Relaxed structures: Fm-3m Cu(111) on P-3m1 CaCd2Sb2(0001)

13 cells of Cu(111) on 4 of CaCd2Sb2(0001), with [4-1-3] along [11-20]; the film is strained by +2.5% and +2.5% in the plane and −1.7% along its normal. The learned potential PET-MAD placed the film on the substrate, for up to three pairs of terminations. DFT then relaxed up to 6 Å on each side of the interface, with the rest of the substrate held and the rest of the film rigid, and the same atoms of each slab alone.

The interface (Ca12Cd24Cu78Sb24), relaxed in r2SCAN+rVV10:
138
Lattice="9.3315 0 0 -4.6658 8.0813 0 0 0 46.08" pbc="T T F"
Cd 2.331 1.348 6.96
Cd 6.997 1.348 6.96
Cd -0.002 5.389 6.96
Cd 4.664 5.389 6.96
Sb -0.002 2.697 7.503
Sb 4.663 2.697 7.503
Sb -2.335 6.738 7.503
Sb 2.33 6.738 7.503
Ca 0.001 0 9.467
Ca 4.666 0 9.467
Ca -2.332 4.041 9.467
Ca 2.333 4.041 9.467
Sb 2.333 1.347 11.238
Sb 6.999 1.347 11.238
Sb 0 5.388 11.238
Sb 4.666 5.388 11.238
Cd 0 2.694 12.252
Cd 4.666 2.694 12.252
Cd -2.333 6.734 12.252
Cd 2.333 6.734 12.252
Cd 2.333 1.347 14.216
Cd 6.999 1.347 14.216
Cd 0 5.388 14.216
Cd 4.666 5.388 14.216
Sb 0 2.694 15.23
Sb 4.666 2.694 15.23
Sb -2.333 6.734 15.23
Sb 2.333 6.734 15.23
Ca 0 0 17.023
Ca 4.666 0 17.023
Ca -2.333 4.041 17.023
Ca 2.333 4.041 17.023
Sb 2.333 1.347 18.816
Sb 6.999 1.347 18.816
Sb 0 5.388 18.816
Sb 4.666 5.388 18.816
Cd 0 2.694 19.831
Cd 4.666 2.694 19.831
Cd -2.333 6.734 19.831
Cd 2.333 6.734 19.831
Cd 2.333 1.347 21.795
Cd 6.999 1.347 21.795
Cd 0 5.388 21.795
Cd 4.666 5.388 21.795
Sb 0.002 2.691 22.757
Sb 4.674 2.676 22.8
Sb -2.314 6.746 22.796
Sb 2.323 6.736 22.798
Ca -0.003 0.095 24.494
Ca -2.255 4.012 24.492
Ca 2.248 3.991 24.5
Ca 4.668 0.001 24.697
Sb 4.652 5.394 25.819
Sb 2.206 0.986 26.714
Sb 6.726 1.653 26.724
Sb 0.364 5.481 26.708
Cd -0.004 2.705 26.956
Cd 4.155 3.013 27.129
Cd -2.362 6.153 27.114
Cd 2.843 7.029 27.119
Cu 7.171 0.594 29.205
Cu 0.358 1.253 29.223
Cu 2.857 1.909 29.204
Cu -1.48 3.092 29.219
Cu 1.036 3.763 29.23
Cu -0.783 5.595 29.203
Cu 4.63 0.007 29.287
Cu 5.43 2.453 29.288
Cu 3.557 4.398 29.304
Cu 6.046 4.969 29.302
Cu 1.689 6.179 29.271
Cu 4.305 6.825 29.312
Cu -2.555 7.549 29.278
Cu 8.246 1.648 31.234
Cu 1.416 2.294 31.234
Cu 3.946 2.894 31.229
Cu -0.394 4.147 31.228
Cu -2.175 6.029 31.233
Cu 2.828 7.245 31.231
Cu 3.218 0.448 31.264
Cu 5.744 1.015 31.264
Cu 6.463 3.521 31.265
Cu 2.117 4.766 31.268
Cu 4.646 5.391 31.31
Cu 0.31 6.626 31.26
Cu -3.969 7.896 31.268
Cu 8.6 0.202 33.257
Cu 1.786 0.85 33.263
Cu 4.314 1.455 33.271
Cu 6.824 2.074 33.26
Cu -0.005 2.7 33.258
Cu 2.518 3.318 33.256
Cu 5.025 3.929 33.264
Cu -1.798 4.578 33.262
Cu 0.708 5.179 33.262
Cu 3.214 5.808 33.266
Cu -3.588 6.434 33.271
Cu -1.086 7.058 33.265
Cu 1.426 7.661 33.269
Cu 4.679 0.014 35.277
Cu 7.191 0.635 35.277
Cu 0.372 1.257 35.277
Cu 2.884 1.879 35.277
Cu 5.397 2.5 35.277
Cu -1.423 3.122 35.277
Cu 1.09 3.744 35.277
Cu 3.602 4.365 35.277
Cu 6.114 4.987 35.277
Cu -0.705 5.609 35.277
Cu 1.808 6.23 35.277
Cu 4.32 6.852 35.277
Cu -2.499 7.474 35.277
Cu 3.248 0.422 37.279
Cu 5.76 1.044 37.279
Cu 8.272 1.665 37.279
Cu 1.453 2.287 37.279
Cu 3.965 2.909 37.279
Cu 6.478 3.53 37.279
Cu -0.342 4.152 37.279
Cu 2.171 4.773 37.279
Cu 4.683 5.395 37.279
Cu -2.136 6.017 37.279
Cu 0.376 6.638 37.279
Cu 2.889 7.26 37.279
Cu -3.931 7.882 37.279
Cu 8.631 0.216 39.268
Cu 1.812 0.837 39.268
Cu 4.324 1.459 39.268
Cu 6.837 2.081 39.268
Cu 0.017 2.702 39.268
Cu 2.53 3.324 39.268
Cu 5.042 3.946 39.268
Cu -1.777 4.567 39.268
Cu 0.735 5.189 39.268
Cu 3.248 5.811 39.268
Cu -3.572 6.432 39.268
Cu -1.059 7.054 39.268
Cu 1.453 7.675 39.268

The strained slab of Fm-3m Cu(111) alone (Cu78), relaxed in r2SCAN+rVV10:
78
Lattice="9.3315 0 0 -4.6658 8.0813 0 0 0 23.04" pbc="T T F"
Cu 4.648 0.01 6.53
Cu 7.16 0.632 6.53
Cu 0.341 1.253 6.53
Cu 2.854 1.875 6.53
Cu 5.366 2.497 6.53
Cu -1.453 3.118 6.53
Cu 1.059 3.74 6.53
Cu 3.571 4.361 6.53
Cu 6.084 4.983 6.53
Cu -0.736 5.605 6.53
Cu 1.777 6.226 6.53
Cu 4.289 6.848 6.53
Cu -2.53 7.47 6.53
Cu 3.212 0.425 8.518
Cu 5.724 1.047 8.518
Cu 8.237 1.669 8.518
Cu 1.417 2.29 8.518
Cu 3.93 2.912 8.518
Cu 6.442 3.534 8.518
Cu -0.377 4.155 8.518
Cu 2.135 4.777 8.518
Cu 4.647 5.399 8.518
Cu -2.172 6.02 8.518
Cu 0.341 6.642 8.518
Cu 2.853 7.263 8.518
Cu -3.966 7.885 8.518
Cu 8.594 0.22 10.518
Cu 1.775 0.842 10.518
Cu 4.287 1.463 10.518
Cu 6.8 2.085 10.518
Cu -0.019 2.707 10.518
Cu 2.493 3.328 10.518
Cu 5.005 3.95 10.518
Cu -1.814 4.572 10.518
Cu 0.699 5.193 10.518
Cu 3.211 5.815 10.518
Cu -3.608 6.436 10.518
Cu -1.096 7.058 10.518
Cu 1.416 7.68 10.518
Cu 4.646 0.015 12.519
Cu 7.158 0.637 12.519
Cu 0.339 1.259 12.519
Cu 2.852 1.881 12.519
Cu 5.364 2.502 12.519
Cu -1.455 3.124 12.519
Cu 1.057 3.745 12.519
Cu 3.569 4.367 12.519
Cu 6.082 4.989 12.519
Cu -0.738 5.61 12.519
Cu 1.775 6.232 12.519
Cu 4.287 6.854 12.519
Cu -2.532 7.475 12.519
Cu 3.215 0.424 14.52
Cu 5.727 1.045 14.52
Cu 8.239 1.667 14.52
Cu 1.42 2.289 14.52
Cu 3.933 2.91 14.52
Cu 6.445 3.532 14.52
Cu -0.374 4.154 14.52
Cu 2.138 4.775 14.52
Cu 4.65 5.397 14.52
Cu -2.169 6.018 14.52
Cu 0.344 6.64 14.52
Cu 2.856 7.262 14.52
Cu -3.963 7.883 14.52
Cu 8.598 0.217 16.51
Cu 1.779 0.839 16.51
Cu 4.291 1.461 16.51
Cu 6.804 2.082 16.51
Cu -0.015 2.704 16.51
Cu 2.497 3.326 16.51
Cu 5.009 3.947 16.51
Cu -1.81 4.569 16.51
Cu 0.702 5.191 16.51
Cu 3.215 5.812 16.51
Cu -3.604 6.434 16.51
Cu -1.092 7.056 16.51
Cu 1.42 7.677 16.51
